Relaxed crystal structures

Li7P3S11 (P-1), relaxed in r2SCANh:
{"group": "P-1", "cell": {"a": 6.288, "b": 12.179, "c": 12.503, "alpha": 107.67, "beta": 102.65, "gamma": 102.26}, "sites": [["Li", "2i", 0.0891, 0.2945, 0.2965], ["Li", "2i", 0.1497, 0.6067, 0.883], ["Li", "2i", 0.1999, 0.033, 0.7494], ["Li", "2i", 0.2588, 0.3318, 0.9051], ["Li", "2i", 0.3064, 0.8164, 0.2959], ["Li", "2i", 0.3077, 0.6772, 0.5043], ["Li", "2i", 0.4066, 0.1343, 0.1169], ["P", "2i", 0.1443, 0.8331, 0.0576], ["P", "2i", 0.1775, 0.2226, 0.549], ["P", "2i", 0.5261, 0.5274, 0.7257], ["S", "2i", 0.0841, 0.19, 0.6827], ["S", "2i", 0.0914, 0.8225, 0.5976], ["S", "2i", 0.145, 0.6758, 0.0851], ["S", "2i", 0.2021, 0.8201, 0.9004], ["S", "2i", 0.186, 0.5122, 0.2978], ["S", "2i", 0.1666, 0.1401, 0.9441], ["S", "2i", 0.2468, 0.4114, 0.5757], ["S", "2i", 0.3873, 0.9706, 0.1982], ["S", "2i", 0.5184, 0.6854, 0.7031], ["S", "2i", 0.4659, 0.5214, 0.8755], ["S", "2i", 0.4315, 0.1575, 0.5167]]}

LiRhS2 (R-3m), relaxed in r2SCANh:
{"group": "R-3m", "cell": {"a": 3.542, "c": 17.489}, "sites": [["Li", "3a", 0, 0, 0], ["Rh", "3b", 0, 0, 0.5], ["S", "6c", 0, 0, 0.2372]]}

Li2PtS3 (P-31m), relaxed in r2SCANh:
{"group": "P-31m", "cell": {"a": 6.132, "c": 5.975}, "sites": [["Li", "1a", 0, 0, 0], ["Li", "1b", 0, 0, 0.5], ["Li", "2d", "1/3", "2/3", 0.5], ["Pt", "2c", "1/3", "2/3", 0], ["S", "6k", 0.3476, 0, 0.2191]]}

Li2PtS3 (C2/m), relaxed in r2SCANh:
{"group": "C2/m", "cell": {"a": 6.19, "b": 10.708, "c": 6.283, "beta": 108.95}, "sites": [["Pt", "4g", 0, 0.1666, 0], ["Li", "2b", 0, 0.5, 0], ["Li", "2c", 0, 0, 0.5], ["Li", "4h", 0, 0.6697, 0.5], ["S", "4i", 0.2149, 0, 0.225], ["S", "8j", 0.2519, 0.3206, 0.2216]]}

LiIrS2 (P-3m1), relaxed in r2SCANh:
{"group": "P-3m1", "cell": {"a": 3.602, "c": 5.62}, "sites": [["Li", "1a", 0, 0, 0], ["Ir", "1b", 0, 0, 0.5], ["S", "2d", "1/3", "2/3", 0.2899]]}

Li2SnS3 (C2/c), relaxed in r2SCANh:
{"group": "C2/c", "cell": {"a": 6.405, "b": 11.102, "c": 12.43, "beta": 99.89}, "sites": [["Sn", "4e", 0, 0.4165, 0.25], ["Sn", "4e", 0, 0.7501, 0.25], ["Li", "8f", 0.2565, 0.0851, 0], ["Li", "4d", 0.25, 0.25, 0.5], ["Li", "4e", 0, 0.0828, 0.25], ["S", "8f", 0.1355, 0.2579, 0.1309], ["S", "8f", 0.1115, 0.5828, 0.131], ["S", "8f", 0.135, 0.9077, 0.1292]]}

LiMoS2 (P-1), relaxed in r2SCANh:
{"group": "P-1", "cell": {"a": 6.621, "b": 6.795, "c": 6.256, "alpha": 89.91, "beta": 90.25, "gamma": 119.57}, "sites": [["Li", "2i", 0.2273, 0.2088, 0.0101], ["Li", "2i", 0.75, 0.2401, 0.0224], ["Mo", "2i", 0.2999, 0.2916, 0.5002], ["Mo", "2i", 0.7501, 0.309, 0.5036], ["S", "2i", 0.587, 0.4316, 0.7726], ["S", "2i", 0.0776, 0.3957, 0.7449], ["S", "2i", 0.5827, 0.9293, 0.7191], ["S", "2i", 0.0871, 0.9088, 0.6995]]}

Li2PdS2 (Immm), relaxed in r2SCAN:
{"group": "Immm", "cell": {"a": 4.631, "b": 3.542, "c": 11.161}, "sites": [["Pd", "2a", 0, 0, 0], ["S", "4j", 0.5, 0, 0.3608], ["Li", "4i", 0, 0, 0.3035]]}

Li3SbS4 (Pmn21), relaxed in r2SCANh:
{"group": "Pmn2_1", "cell": {"a": 7.961, "b": 6.847, "c": 6.413}, "sites": [["Li", "4b", 0.2463, 0.3267, 0.995], ["Li", "2a", 0.5, 0.8451, 0.9904], ["Sb", "2a", 0, 0.828, -0.0021], ["S", "4b", 0.2402, 0.6674, 0.8771], ["S", "2a", 0, 0.1491, 0.8754], ["S", "2a", 0.5, 0.1802, 0.8627]]}

LiRhS2 (P-3m1), relaxed in r2SCANh:
{"group": "P-3m1", "cell": {"a": 3.548, "c": 5.742}, "sites": [["Li", "1a", 0, 0, 0], ["Rh", "1b", 0, 0, 0.5], ["S", "2d", "1/3", "2/3", 0.2866]]}

Li2GeS3 (Cc), relaxed in r2SCANh:
{"group": "Cc", "cell": {"a": 11.764, "b": 6.767, "c": 7.045, "beta": 120.54}, "sites": [["Li", "4a", 0, 0.0636, 0], ["Li", "4a", 0.1769, 0.4146, 0.5601], ["Ge", "4a", 0.3203, 0.0772, 1.0209], ["S", "4a", 0.1429, 0.0966, 0.3966], ["S", "4a", 0.3023, 0.3901, 0.9488], ["S", "4a", 0.4503, 0.0625, 0.4001]]}

LiRhS2 (P3m1), relaxed in r2SCANh:
{"group": "P3m1", "cell": {"a": 3.562, "c": 6.174}, "sites": [["Rh", "1a", 0, 0, 0], ["S", "1b", "1/3", "2/3", 0.1895], ["S", "1c", "2/3", "1/3", 0.7934], ["Li", "1b", "1/3", "2/3", 0.5757]]}

LiRhS2 (Fd-3m), relaxed in r2SCANh:
{"group": "Fd-3m", "origin": 2, "cell": {"a": 10.027}, "sites": [["Li", "16c", 0, 0, 0], ["Rh", "16d", 0.5, 0.5, 0.5], ["S", "32e", 0.2624, 0.2624, 0.2624]]}
